Relaxed point defects in AlIn19Sb4As16 (P1)

Each is one defect in a periodic cell, named by the atoms that it adds and removes. Nearby atoms may have rearranged, and its site needn't be the most stable one. Unless it was free, the lattice is the bulk crystal's, which may come from another functional.

One interstitial As atom (Al2As33In38Sb8, charge -2, atomic moments summing to 0.5 μB), loosely relaxed in r2SCAN:
81
Lattice="-2.1913 -7.7909 -10.8891 7.6651 2.5965 -10.8893 10.9363 -10.3791 -0.0037" pbc="T T T"
As 15.467 -14.752 -19.57
As 9.95 -9.538 -19.636
In 12.375 -10.561 -19.454
In 6.991 -5.319 -19.458
In 9.613 -8.061 -17.467
In 10.773 -14.007 -17.36
In 15.083 -13.276 -17.421
In 5.437 -8.727 -17.389
As 12.679 -12.141 -17.342
As 7.268 -6.802 -17.267
As 10.05 -9.585 -15.355
Al 6.994 -5.375 -15.252
As 4.696 -4.412 -15.29
In 12.5 -10.591 -15.211
As 3.915 -8.667 -15.231
As 14.332 -8.669 -15.233
In 2.791 -6.281 -15.161
As 8.74 -3.57 -15.216
As 9.294 -13.864 -15.137
In 8.198 -11.469 -15.063
In 9.763 -7.885 -13.385
As 7.319 -6.879 -13.303
In 4.315 -2.824 -13.194
In 10.942 -14.089 -13.102
As 12.812 -12.187 -13.125
In 5.506 -8.847 -13.129
In 15.896 -8.827 -13.114
As 1.196 -6.075 -13.066
As 11.616 -6.025 -13.07
In 10.388 -3.689 -13.131
As 6.64 -11.226 -12.952
As 6.108 -0.86 -13.018
As 9.419 -13.91 -10.965
Sb 10.096 -9.447 -11.046
As 3.937 -8.688 -10.989
As 14.365 -8.722 -10.963
In 7.229 -5.6 -10.98
Sb 4.677 -4.489 -10.954
As 8.9 -3.537 -10.955
In 12.632 -10.76 -10.888
In 2.155 -10.654 -10.939
Sb -0.385 -9.47 -10.905
Sb 14.898 -4.332 -10.873
In 7.622 -1.205 -10.874
In 7.624 -15.851 -10.838
In 8.187 -11.556 -10.754
In 2.607 -6.407 -10.841
In 13.017 -6.442 -10.842
In 10.996 -13.855 -8.835
In 5.453 -8.901 -8.849
In 15.865 -8.923 -8.804
In 10.419 -3.767 -8.81
As 13.108 -12.24 -8.735
As 6.543 -11.274 -8.661
As 7.347 -7.038 -8.743
As 11.517 -6.172 -8.682
As 1.12 -5.976 -8.705
In 4.509 -2.928 -8.655
As 6.192 -0.882 -8.696
As 10.098 -11.074 -8.555
In 9.728 -8.189 -8.399
In 12.099 -10.671 -6.69
Sb 9.342 -13.82 -6.511
In 8.203 -11.174 -6.543
Sb 14.219 -8.729 -6.531
Sb 3.922 -8.645 -6.51
In 2.589 -6.177 -6.523
In 6.95 -5.589 -6.536
As 4.576 -4.401 -6.454
Sb 8.834 -3.48 -6.515
As 9.91 -9.167 -5.922
As 1.762 -1.742 -4.475
In 4.218 -2.749 -4.414
As 7.395 -6.904 -4.261
In 5.589 -8.862 -4.223
In 0.005 -3.732 -4.234
Al 9.686 -7.776 -4.012
In 1.489 -0.139 -2.379
In 6.924 -5.27 -2.263
As 4.479 -4.285 -2.265
As 10.008 -9.418 -2.187

One interstitial Sb atom (Al2As32In38Sb9, charge +1), relaxed in r2SCAN:
81
Lattice="-2.1913 -7.7909 -10.8891 7.6651 2.5965 -10.8893 10.9363 -10.3791 -0.0037" pbc="T T T"
As 15.492 -14.684 -19.624
As 10.018 -9.506 -19.61
In 6.988 -5.303 -19.487
In 12.397 -10.668 -19.408
In 9.591 -8.035 -17.462
In 10.786 -13.99 -17.352
In 15.09 -13.263 -17.431
In 5.394 -8.689 -17.391
As 12.687 -12.148 -17.272
As 7.253 -6.772 -17.316
As 10.024 -9.509 -15.285
Al 6.981 -5.351 -15.322
As 4.702 -4.379 -15.289
As 9.282 -13.92 -15.179
In 12.453 -10.552 -15.192
As 3.922 -8.619 -15.204
As 14.295 -8.644 -15.152
In 8.232 -11.483 -15.107
In 2.814 -6.243 -15.095
As 8.708 -3.555 -15.145
As 7.278 -6.839 -13.399
In 9.687 -7.94 -13.197
In 4.312 -2.751 -13.232
In 10.952 -14.092 -13.117
As 12.791 -12.165 -13.135
In 5.517 -8.823 -13.127
In 15.911 -8.802 -13.076
As 11.557 -6.063 -13.062
In 10.38 -3.7 -13.093
As 6.667 -11.205 -12.995
As 1.205 -6.064 -13.017
As 6.103 -0.821 -13.031
In 7.134 -5.439 -11.184
As 3.824 -8.753 -11.09
As 9.457 -13.907 -10.958
In 2.067 -10.724 -10.978
In 7.625 -15.81 -10.924
In 8.199 -11.595 -10.874
In 12.651 -10.698 -10.95
Sb 10.114 -9.536 -10.897
As 14.375 -8.688 -10.937
In 13.011 -6.425 -10.882
Sb 14.901 -4.343 -10.857
As 8.879 -3.48 -10.931
Sb 9.421 0.894 -10.885
In 2.659 -6.366 -10.813
Sb 4.563 -4.277 -10.843
In 7.533 -1.19 -10.85
As 7.427 -7.669 -9.694
In 5.393 -9.417 -9.126
In 10.97 -14.044 -8.81
In 15.9 -8.844 -8.8
In 10.418 -3.689 -8.797
As 12.728 -12.072 -8.691
As 11.562 -6.054 -8.692
As 1.192 -6.031 -8.652
As 6.095 -0.845 -8.673
As 6.746 -11.537 -8.636
In 9.76 -7.967 -8.532
In 4.218 -2.705 -8.472
Sb 5.466 -6.485 -8.36
Sb 4.053 -8.563 -6.572
Sb 9.372 -13.818 -6.516
In 12.312 -10.617 -6.518
Sb 14.318 -8.648 -6.496
Sb 8.821 -3.428 -6.509
In 8.146 -11.294 -6.392
In 2.566 -6.087 -6.393
As 9.955 -9.36 -6.308
As 4.38 -4.136 -6.253
In 6.804 -5.334 -6.215
Al 9.731 -7.922 -4.292
As 1.717 -1.677 -4.323
In 5.573 -8.836 -4.196
As 7.443 -6.96 -4.249
In 0.014 -3.708 -4.218
In 4.154 -2.592 -4.19
As 9.983 -9.377 -2.303
As 4.536 -4.36 -2.259
In 1.454 -0.072 -2.274
In 7.006 -5.309 -2.228

One interstitial Sb atom (Al2As32In38Sb9, charge +3), relaxed in r2SCAN:
81
Lattice="-2.1913 -7.7909 -10.8891 7.6651 2.5965 -10.8893 10.9363 -10.3791 -0.0037" pbc="T T T"
Sb 12.763 -12.112 -21.721
As 15.518 -14.712 -19.653
As 10.062 -9.479 -19.598
In 7.009 -5.331 -19.462
In 12.484 -10.523 -19.424
In 10.848 -13.975 -17.38
In 15.098 -13.292 -17.446
In 9.61 -8.057 -17.415
As 12.732 -12.127 -17.342
In 5.4 -8.667 -17.306
As 7.27 -6.797 -17.284
As 10.055 -9.601 -15.296
Al 6.999 -5.349 -15.303
As 4.717 -4.383 -15.282
As 9.311 -13.989 -15.215
In 12.507 -10.61 -15.217
As 3.877 -8.655 -15.186
As 14.302 -8.671 -15.212
As 8.744 -3.539 -15.217
In 2.834 -6.244 -15.103
In 8.312 -11.567 -15.008
As 7.303 -6.96 -13.436
In 9.735 -8.001 -13.236
In 10.439 -3.736 -13.219
In 4.299 -2.75 -13.241
In 10.933 -14.079 -13.104
As 12.779 -12.165 -13.11
In 5.484 -8.898 -13.136
In 15.916 -8.795 -13.147
As 6.089 -0.819 -13.095
As 6.627 -11.274 -13.029
As 11.563 -6.099 -13.004
As 1.229 -6.031 -13.032
In 7.132 -5.667 -11.221
In 7.649 -15.854 -10.979
As 9.403 -13.884 -10.977
In 12.549 -10.615 -10.99
As 4 -8.688 -10.963
As 14.369 -8.698 -11.002
In 7.589 -1.051 -10.978
In 2.231 -10.673 -10.938
Sb -0.302 -9.473 -10.882
Sb 9.976 -9.492 -10.882
Sb 4.578 -4.287 -10.868
As 8.822 -3.503 -10.889
In 8.104 -11.593 -10.849
In 2.652 -6.422 -10.831
In 13.071 -6.395 -10.846
In 10.886 -14.085 -8.831
In 5.504 -8.85 -8.811
In 15.851 -8.774 -8.85
As 7.294 -6.835 -8.762
In 10.559 -3.69 -8.806
Sb 6.912 -3.642 -8.846
As 12.517 -11.992 -8.722
As 6.659 -11.215 -8.683
As 11.601 -6.083 -8.69
As 1.183 -6.026 -8.685
As 6.1 -0.921 -8.674
In 9.72 -7.917 -8.565
In 3.935 -2.615 -8.541
Sb 9.338 -13.823 -6.531
In 8.119 -11.293 -6.494
In 12.274 -10.59 -6.487
Sb 14.337 -8.679 -6.507
Sb 3.926 -8.646 -6.506
In 2.643 -6.166 -6.5
As 4.58 -4.302 -6.512
Sb 8.864 -3.449 -6.498
As 9.932 -9.356 -6.355
In 6.957 -5.636 -6.326
In 4.243 -2.77 -4.366
As 1.813 -1.755 -4.392
Al 9.756 -7.995 -4.306
In 0.023 -3.7 -4.267
In 5.497 -8.915 -4.204
As 7.437 -7.089 -4.229
As 10.065 -9.451 -2.332
In 6.982 -5.388 -2.254
As 4.542 -4.357 -2.258
In 1.557 -0.136 -2.322

One interstitial Sb atom (Al2As32In38Sb9, charge -1), loosely relaxed in r2SCAN:
81
Lattice="-2.1913 -7.7909 -10.8891 7.6651 2.5965 -10.8893 10.9363 -10.3791 -0.0037" pbc="T T T"
Sb 12.744 -12.101 -21.759
As 15.505 -14.753 -19.599
As 9.977 -9.523 -19.606
In 7.013 -5.363 -19.477
In 12.388 -10.565 -19.42
In 15.089 -13.261 -17.462
In 10.805 -14.03 -17.383
In 5.434 -8.725 -17.378
In 9.621 -8.047 -17.44
As 12.691 -12.154 -17.338
As 7.262 -6.801 -17.273
As 10.069 -9.613 -15.346
Al 6.948 -5.289 -15.336
As 4.663 -4.357 -15.313
As 8.743 -3.551 -15.255
As 9.298 -13.979 -15.192
In 12.519 -10.599 -15.222
As 3.946 -8.683 -15.202
As 14.346 -8.699 -15.219
In 8.247 -11.543 -15.135
In 2.84 -6.298 -15.146
In 9.714 -7.906 -13.403
As 7.262 -6.743 -13.406
In 10.369 -3.738 -13.156
In 4.315 -2.826 -13.177
In 10.95 -14.118 -13.124
As 12.805 -12.19 -13.135
As 6.594 -11.318 -13.103
In 15.938 -8.864 -13.13
In 5.603 -8.832 -13.124
As 1.234 -6.087 -13.06
As 11.603 -6.091 -13.087
As 6.126 -0.89 -13.033
Sb 8.559 -8.836 -11.124
As 9.441 -13.937 -10.966
As 4.022 -8.713 -10.991
As 14.408 -8.698 -10.986
In 7.205 -5.599 -10.983
As 8.9 -3.556 -10.98
In 7.641 -15.875 -10.88
In 8.014 -11.694 -10.873
In 12.785 -10.765 -10.921
In 2.232 -10.687 -10.937
Sb -0.334 -9.53 -10.895
In 2.685 -6.425 -10.866
In 13.056 -6.418 -10.894
Sb 4.649 -4.408 -10.868
In 7.629 -1.235 -10.882
Sb 10.435 -10.431 -9.593
In 5.578 -8.867 -8.862
In 11.045 -14.025 -8.85
In 15.917 -8.921 -8.835
In 10.412 -3.717 -8.833
As 13.001 -12.247 -8.655
As 6.594 -11.3 -8.656
As 1.191 -6.072 -8.724
As 11.587 -6.082 -8.728
As 6.183 -0.898 -8.698
As 7.286 -6.851 -8.599
In 4.459 -2.904 -8.502
In 9.732 -7.913 -8.425
Sb 9.396 -13.827 -6.577
In 12.303 -10.673 -6.595
Sb 3.951 -8.663 -6.556
In 8.172 -11.294 -6.521
Sb 14.327 -8.7 -6.542
In 2.627 -6.193 -6.515
Sb 8.842 -3.467 -6.525
In 6.902 -5.516 -6.386
As 4.542 -4.362 -6.332
As 9.977 -9.362 -6.173
As 1.786 -1.743 -4.384
In 5.553 -8.917 -4.26
As 7.449 -7.064 -4.299
In 0.021 -3.722 -4.252
In 4.227 -2.733 -4.302
Al 9.738 -7.987 -4.169
In 6.936 -5.389 -2.355
In 1.523 -0.148 -2.305
As 10.038 -9.462 -2.225
As 4.509 -4.37 -2.24

One interstitial Sb atom (Al2As32In38Sb9, charge -3), loosely relaxed in r2SCAN:
81
Lattice="-2.1913 -7.7909 -10.8891 7.6651 2.5965 -10.8893 10.9363 -10.3791 -0.0037" pbc="T T T"
As 9.948 -9.536 -19.705
As 15.437 -14.759 -19.568
In 12.382 -10.54 -19.468
In 6.952 -5.33 -19.464
In 9.6 -8.028 -17.574
In 15.077 -13.312 -17.396
As 12.685 -12.15 -17.362
In 5.429 -8.729 -17.4
In 10.76 -14.002 -17.326
As 7.251 -6.795 -17.275
As 10.057 -9.621 -15.547
Al 6.97 -5.361 -15.261
As 4.676 -4.411 -15.252
In 12.498 -10.614 -15.225
As 3.906 -8.671 -15.24
As 14.32 -8.67 -15.202
As 8.742 -3.583 -15.218
As 9.295 -13.843 -15.091
In 8.197 -11.455 -15.084
In 2.79 -6.283 -15.127
In 9.751 -7.925 -13.606
As 7.324 -6.886 -13.368
In 4.289 -2.809 -13.155
In 10.938 -14.079 -13.053
As 12.786 -12.159 -13.089
In 5.511 -8.84 -13.149
In 15.88 -8.818 -13.075
As 11.587 -6.045 -13.123
In 10.394 -3.701 -13.138
As 6.634 -11.221 -12.971
As 1.18 -6.078 -13.044
As 6.099 -0.856 -13.008
Sb 10.027 -9.234 -11.227
In 2.159 -10.641 -10.986
As 3.965 -8.7 -10.994
In 7.28 -5.669 -11.009
Sb 4.726 -4.542 -10.98
As 8.897 -3.556 -10.969
As 9.418 -13.871 -10.916
Sb -0.393 -9.484 -10.896
As 14.317 -8.744 -10.942
In 12.974 -6.462 -10.876
Sb 14.864 -4.343 -10.873
In 7.617 -1.224 -10.875
In 7.615 -15.807 -10.804
In 8.228 -11.45 -10.811
In 12.482 -10.717 -10.848
In 2.63 -6.422 -10.848
In 5.499 -8.945 -8.855
In 11.05 -13.934 -8.794
In 15.843 -8.941 -8.807
In 10.415 -3.763 -8.821
As 13.146 -12.264 -8.735
As 7.375 -7.056 -8.736
As 11.533 -6.157 -8.668
As 1.136 -6.035 -8.705
In 4.524 -2.977 -8.696
As 6.181 -0.899 -8.703
As 6.61 -11.304 -8.642
Sb 10.202 -10.999 -8.527
In 9.774 -8.154 -8.336
Sb 9.321 -13.867 -6.498
In 12.156 -10.658 -6.532
Sb 3.946 -8.654 -6.529
Sb 14.239 -8.714 -6.504
In 2.602 -6.196 -6.518
In 6.951 -5.602 -6.546
As 4.581 -4.414 -6.472
Sb 8.822 -3.485 -6.529
In 8.252 -11.173 -6.437
As 9.929 -9.116 -5.8
In 4.23 -2.762 -4.437
As 1.768 -1.783 -4.395
In 5.609 -8.841 -4.224
As 7.394 -6.871 -4.245
In -0.02 -3.765 -4.235
Al 9.675 -7.725 -3.933
As 4.466 -4.284 -2.288
In 1.461 -0.13 -2.344
In 6.907 -5.26 -2.243
As 9.989 -9.398 -2.132

One interstitial Sb atom (Al2As32In38Sb9, charge +2, atomic moments summing to 0.5 μB), relaxed in r2SCAN:
81
Lattice="-2.1913 -7.7909 -10.8891 7.6651 2.5965 -10.8893 10.9363 -10.3791 -0.0037" pbc="T T T"
Sb 12.756 -12.106 -21.729
As 15.516 -14.721 -19.654
As 10.044 -9.489 -19.6
In 7.008 -5.347 -19.473
In 12.473 -10.516 -19.432
In 10.841 -13.969 -17.395
In 15.102 -13.301 -17.448
As 12.735 -12.126 -17.351
In 9.614 -8.06 -17.421
In 5.404 -8.68 -17.33
As 7.267 -6.8 -17.281
As 10.063 -9.595 -15.295
Al 6.989 -5.362 -15.287
As 4.707 -4.386 -15.274
As 9.317 -13.983 -15.218
In 12.511 -10.608 -15.222
As 3.883 -8.656 -15.2
As 14.326 -8.687 -15.223
As 8.72 -3.564 -15.191
In 2.827 -6.252 -15.108
In 8.316 -11.557 -15.029
As 7.305 -6.952 -13.406
In 9.75 -7.978 -13.242
In 10.462 -3.698 -13.187
In 4.306 -2.743 -13.23
In 10.938 -14.08 -13.105
As 12.781 -12.16 -13.11
In 5.489 -8.89 -13.143
In 15.922 -8.804 -13.142
As 6.104 -0.823 -13.073
As 6.652 -11.261 -13.034
As 11.59 -6.087 -13.049
As 1.225 -6.037 -13.03
In 7.185 -5.582 -11.217
In 7.64 -15.845 -10.969
As 9.407 -13.88 -10.974
In 12.557 -10.619 -10.976
As 4.001 -8.687 -10.972
As 14.369 -8.693 -11.001
As 8.915 -3.498 -11.013
In 7.605 -1.128 -10.95
In 2.238 -10.68 -10.943
Sb -0.314 -9.501 -10.888
Sb 9.986 -9.475 -10.88
In 13.056 -6.394 -10.875
Sb 4.586 -4.284 -10.857
In 8.116 -11.579 -10.849
In 2.666 -6.416 -10.834
In 10.508 -3.683 -8.856
In 10.903 -14.095 -8.834
In 5.505 -8.827 -8.821
In 15.855 -8.797 -8.849
As 7.29 -6.807 -8.766
Sb 6.845 -3.67 -8.779
As 12.547 -12.012 -8.718
As 6.654 -11.203 -8.69
As 11.597 -6.063 -8.707
As 1.183 -6.045 -8.693
As 6.087 -0.912 -8.677
In 9.713 -7.894 -8.561
In 3.957 -2.668 -8.465
Sb 9.349 -13.833 -6.537
In 8.131 -11.303 -6.511
In 12.275 -10.6 -6.49
Sb 14.327 -8.673 -6.512
Sb 3.927 -8.646 -6.511
In 2.564 -6.202 -6.455
Sb 8.87 -3.461 -6.503
As 9.937 -9.358 -6.363
As 4.46 -4.337 -6.406
In 6.872 -5.592 -6.33
As 1.791 -1.744 -4.373
Al 9.755 -7.986 -4.319
As 7.442 -7.077 -4.263
In 0.024 -3.721 -4.259
In 4.221 -2.755 -4.316
In 5.524 -8.931 -4.221
As 10.049 -9.434 -2.331
In 7.021 -5.381 -2.276
As 4.602 -4.344 -2.256
In 1.535 -0.129 -2.304

One interstitial Sb atom (Al2As32In38Sb9, charge -2, atomic moments summing to 0.5 μB), relaxed in r2SCAN:
81
Lattice="-2.1913 -7.7909 -10.8891 7.6651 2.5965 -10.8893 10.9363 -10.3791 -0.0037" pbc="T T T"
As 9.959 -9.536 -19.678
As 15.455 -14.748 -19.557
In 12.388 -10.543 -19.455
In 6.964 -5.338 -19.458
In 9.6 -8.05 -17.532
In 15.091 -13.275 -17.403
As 12.686 -12.143 -17.351
In 5.43 -8.728 -17.395
In 10.766 -14.001 -17.341
As 7.257 -6.802 -17.267
As 10.043 -9.62 -15.465
Al 6.986 -5.369 -15.255
As 4.694 -4.4 -15.271
In 12.483 -10.62 -15.212
As 3.912 -8.664 -15.236
As 14.288 -8.67 -15.157
As 8.734 -3.568 -15.223
As 9.282 -13.882 -15.119
In 8.19 -11.485 -15.089
In 2.802 -6.274 -15.136
In 9.777 -7.896 -13.541
As 7.338 -6.89 -13.337
In 4.302 -2.82 -13.17
In 10.928 -14.098 -13.08
As 12.793 -12.191 -13.11
In 5.514 -8.84 -13.146
In 15.896 -8.828 -13.068
As 1.193 -6.078 -13.052
As 11.599 -6.023 -13.094
In 10.376 -3.688 -13.137
As 6.615 -11.234 -12.992
As 6.102 -0.861 -13.014
Sb 10.055 -9.317 -11.165
In 2.159 -10.651 -10.971
As 3.964 -8.706 -10.996
In 7.271 -5.64 -11
Sb 4.715 -4.532 -10.978
As 8.899 -3.545 -10.96
As 9.421 -13.883 -10.937
In 12.568 -10.736 -10.893
Sb -0.386 -9.483 -10.896
As 14.339 -8.729 -10.94
In 2.634 -6.426 -10.853
In 12.992 -6.449 -10.858
Sb 14.881 -4.334 -10.865
In 7.618 -1.214 -10.875
In 7.621 -15.82 -10.806
In 8.185 -11.498 -10.844
In 5.477 -8.927 -8.851
In 11.069 -13.954 -8.834
In 15.863 -8.932 -8.803
In 10.422 -3.758 -8.818
As 13.13 -12.251 -8.739
As 6.6 -11.286 -8.655
As 7.34 -7.032 -8.735
As 11.526 -6.159 -8.672
As 1.149 -6.045 -8.705
In 4.519 -2.96 -8.701
As 6.186 -0.893 -8.701
Sb 10.169 -11.007 -8.561
In 9.726 -8.12 -8.349
In 12.177 -10.64 -6.566
Sb 9.349 -13.809 -6.532
Sb 3.931 -8.658 -6.522
Sb 14.251 -8.703 -6.511
In 2.604 -6.189 -6.51
In 6.938 -5.581 -6.539
As 4.57 -4.394 -6.47
Sb 8.824 -3.48 -6.532
In 8.148 -11.169 -6.418
As 9.899 -9.154 -5.856
In 4.229 -2.754 -4.423
As 1.772 -1.761 -4.415
As 7.391 -6.892 -4.259
In 5.587 -8.838 -4.225
In -0.013 -3.737 -4.241
Al 9.662 -7.779 -3.951
In 6.899 -5.284 -2.254
As 4.467 -4.289 -2.281
In 1.48 -0.133 -2.346
As 10.001 -9.415 -2.133

One interstitial Al atom (Al3As32In38Sb8, charge +3), loosely relaxed in r2SCAN:
81
Lattice="-2.1913 -7.7909 -10.8891 7.6651 2.5965 -10.8893 10.9363 -10.3791 -0.0037" pbc="T T T"
As 15.544 -14.644 -19.637
As 10.03 -9.506 -19.608
In 12.45 -10.552 -19.451
In 6.995 -5.347 -19.437
In 10.814 -13.954 -17.353
In 15.084 -13.257 -17.433
In 9.606 -8.075 -17.426
As 12.706 -12.114 -17.337
In 5.455 -8.737 -17.266
As 7.251 -6.808 -17.255
As 9.981 -9.567 -15.279
As 14.259 -8.661 -15.256
As 4.703 -4.416 -15.323
As 9.26 -13.925 -15.217
In 12.414 -10.568 -15.229
As 3.875 -8.666 -15.197
Al 6.985 -5.402 -15.223
As 8.746 -3.614 -15.178
In 8.179 -11.506 -15.137
In 2.803 -6.267 -15.096
In 15.93 -8.7 -13.269
In 4.198 -2.871 -13.264
As 12.737 -12.156 -13.153
In 9.68 -7.946 -13.234
As 7.268 -6.85 -13.231
In 10.885 -14.084 -13.124
In 5.507 -8.85 -13.117
As 11.594 -6.114 -13.086
In 10.437 -3.731 -13.127
As 6.623 -11.246 -13.043
As 1.178 -6.047 -13.043
As 6.03 -0.854 -12.964
In 7.66 -15.822 -10.974
As 3.965 -8.683 -10.983
As 14.45 -8.746 -10.963
In 7.093 -5.494 -10.96
As 8.944 -3.606 -10.963
As 9.424 -13.865 -10.943
In 8.095 -11.586 -10.871
In 2.228 -10.676 -10.939
In 12.49 -10.734 -10.936
Sb -0.318 -9.472 -10.879
Sb 9.993 -9.491 -10.89
In 2.628 -6.409 -10.864
In 12.956 -6.288 -10.856
Sb 4.538 -4.33 -10.883
Sb 14.953 -4.331 -10.886
In 7.828 -1.265 -10.889
Al 4.823 -0.459 -10.869
In 10.951 -14.084 -8.812
In 5.475 -8.891 -8.842
As 7.268 -6.951 -8.767
In 10.477 -3.682 -8.824
As 6.071 -0.891 -8.799
As 12.724 -12.112 -8.684
As 6.632 -11.256 -8.702
As 1.17 -6.06 -8.694
As 11.559 -6.086 -8.661
In 15.933 -8.717 -8.648
In 9.692 -7.951 -8.557
In 4.171 -2.853 -8.519
In 6.884 -5.541 -6.574
Sb 8.801 -3.474 -6.587
Sb 9.339 -13.805 -6.521
In 8.102 -11.278 -6.52
In 12.267 -10.674 -6.515
Sb 3.91 -8.665 -6.529
Sb 14.255 -8.673 -6.454
In 2.589 -6.202 -6.492
As 9.952 -9.391 -6.358
As 4.508 -4.363 -6.413
Al 9.724 -7.94 -4.365
As 7.434 -6.981 -4.404
As 1.805 -1.78 -4.355
In 5.555 -8.845 -4.265
In 0.098 -3.783 -4.342
In 4.249 -2.8 -4.31
As 10.058 -9.376 -2.361
In 7.004 -5.38 -2.343
In 1.513 -0.133 -2.319
As 4.566 -4.374 -2.231

One interstitial Al atom (Al3As32In38Sb8, charge +2, atomic moments summing to 0.5 μB), loosely relaxed in r2SCAN:
81
Lattice="-2.1913 -7.7909 -10.8891 7.6651 2.5965 -10.8893 10.9363 -10.3791 -0.0037" pbc="T T T"
Sb 12.756 -12.111 -21.772
As 15.53 -14.668 -19.652
As 10.028 -9.502 -19.6
In 12.449 -10.543 -19.452
In 6.996 -5.344 -19.438
In 15.088 -13.265 -17.454
In 10.808 -13.953 -17.362
In 9.607 -8.067 -17.419
As 12.71 -12.112 -17.342
In 5.43 -8.728 -17.336
As 7.253 -6.808 -17.252
As 9.998 -9.563 -15.274
As 4.702 -4.423 -15.337
As 9.263 -13.931 -15.215
In 12.437 -10.562 -15.233
As 3.897 -8.669 -15.21
As 14.279 -8.655 -15.239
Al 6.992 -5.392 -15.23
As 8.741 -3.598 -15.183
In 8.195 -11.506 -15.133
In 2.807 -6.28 -15.109
In 4.226 -2.862 -13.282
As 12.75 -12.152 -13.152
In 15.923 -8.738 -13.214
In 9.689 -7.932 -13.234
As 7.273 -6.837 -13.235
In 10.902 -14.086 -13.13
In 5.512 -8.841 -13.123
As 11.596 -6.095 -13.073
In 10.424 -3.721 -13.126
As 6.63 -11.241 -13.043
As 1.189 -6.053 -13.046
As 6.057 -0.856 -12.985
In 7.656 -15.817 -10.972
As 9.432 -13.862 -10.951
As 3.971 -8.683 -10.982
As 14.406 -8.741 -10.968
In 7.108 -5.482 -10.96
As 8.934 -3.57 -10.958
In 8.093 -11.586 -10.87
In 2.222 -10.675 -10.934
In 12.475 -10.709 -10.94
Sb -0.33 -9.479 -10.879
Sb 9.973 -9.482 -10.886
In 2.64 -6.4 -10.863
In 13.008 -6.345 -10.863
Sb 4.552 -4.313 -10.881
In 7.759 -1.241 -10.872
Al 4.606 -0.714 -10.877
In 10.957 -14.071 -8.815
In 5.49 -8.885 -8.844
As 7.276 -6.934 -8.76
In 10.472 -3.684 -8.823
As 6.071 -0.878 -8.764
As 12.734 -12.101 -8.69
As 6.639 -11.253 -8.696
In 15.911 -8.759 -8.715
As 1.174 -6.053 -8.697
As 11.571 -6.078 -8.682
In 9.7 -7.937 -8.55
In 4.192 -2.844 -8.496
In 6.897 -5.525 -6.563
Sb 8.818 -3.465 -6.572
Sb 9.35 -13.812 -6.522
In 8.111 -11.289 -6.512
In 12.286 -10.663 -6.514
Sb 3.918 -8.66 -6.532
Sb 14.271 -8.661 -6.476
In 2.587 -6.2 -6.484
As 9.96 -9.393 -6.358
As 4.51 -4.367 -6.395
Al 9.726 -7.952 -4.356
As 7.438 -6.983 -4.398
As 1.806 -1.776 -4.361
In 5.55 -8.845 -4.256
In 0.06 -3.761 -4.288
In 4.251 -2.784 -4.304
As 10.048 -9.391 -2.35
In 7.009 -5.374 -2.338
In 1.511 -0.135 -2.319
As 4.567 -4.368 -2.229

In in place of one As atom (Al2As31In39Sb8, charge -2), relaxed in r2SCAN:
80
Lattice="-2.1913 -7.7909 -10.8891 7.6651 2.5965 -10.8893 10.9363 -10.3791 -0.0037" pbc="T T T"
Sb 7.302 -6.92 -21.745
As 15.468 -14.732 -19.631
As 10.023 -9.503 -19.595
In 12.47 -10.51 -19.483
In 6.954 -5.393 -19.423
In 10.811 -13.977 -17.396
In 15.073 -13.291 -17.43
As 12.693 -12.108 -17.402
In 5.414 -8.711 -17.376
In 9.611 -8.052 -17.409
As 7.26 -6.811 -17.21
In 12.47 -10.57 -15.286
As 10.024 -9.555 -15.27
As 4.713 -4.391 -15.274
As 9.281 -13.944 -15.218
As 3.89 -8.664 -15.221
As 14.309 -8.663 -15.217
Al 7.003 -5.351 -15.227
As 8.746 -3.545 -15.213
In 8.225 -11.515 -15.139
In 2.821 -6.248 -15.121
As 7.276 -6.823 -13.254
As 12.762 -12.142 -13.224
In 9.674 -7.933 -13.209
In 4.259 -2.809 -13.185
In 10.914 -14.067 -13.115
In 5.5 -8.822 -13.141
In 15.935 -8.825 -13.138
As 11.57 -6.068 -13.072
In 10.394 -3.697 -13.132
As 6.645 -11.217 -13.046
As 1.219 -6.039 -13.027
As 6.089 -0.872 -13.035
In 7.591 -15.89 -10.971
As 9.346 -13.939 -10.996
In 12.675 -10.674 -11.008
As 3.976 -8.69 -10.976
As 14.398 -8.633 -11.019
In 7.107 -5.468 -10.975
As 8.903 -3.511 -10.962
In 8.149 -11.583 -10.886
In 2.199 -10.662 -10.928
Sb 10.061 -9.51 -10.933
In 13.033 -6.384 -10.887
Sb 14.917 -4.302 -10.893
In 7.602 -1.202 -10.885
In 2.663 -6.381 -10.826
Sb 4.581 -4.316 -10.828
In 10.955 -14.1 -8.9
In 5.52 -8.876 -8.844
In 15.868 -8.911 -8.828
As 7.309 -6.928 -8.762
In 10.446 -3.693 -8.827
In 12.718 -12.069 -8.699
As 6.683 -11.238 -8.7
As 1.128 -6.126 -8.695
As 11.559 -6.08 -8.716
As 6.194 -0.86 -8.694
In 9.714 -7.994 -8.58
In 4.277 -2.71 -8.487
Sb 9.348 -13.87 -6.568
In 8.154 -11.322 -6.486
In 12.236 -10.626 -6.478
Sb 14.305 -8.651 -6.49
Sb 3.93 -8.647 -6.534
In 2.603 -6.163 -6.512
In 6.926 -5.552 -6.522
Sb 8.83 -3.458 -6.546
As 4.574 -4.383 -6.429
As 9.908 -9.33 -6.298
In 4.227 -2.79 -4.354
Al 9.705 -7.936 -4.298
As 7.425 -6.984 -4.332
As 1.801 -1.745 -4.307
In 5.545 -8.87 -4.237
In -0.002 -3.703 -4.248
As 10.049 -9.441 -2.35
In 6.996 -5.332 -2.317
In 1.548 -0.131 -2.265
As 4.551 -4.34 -2.234
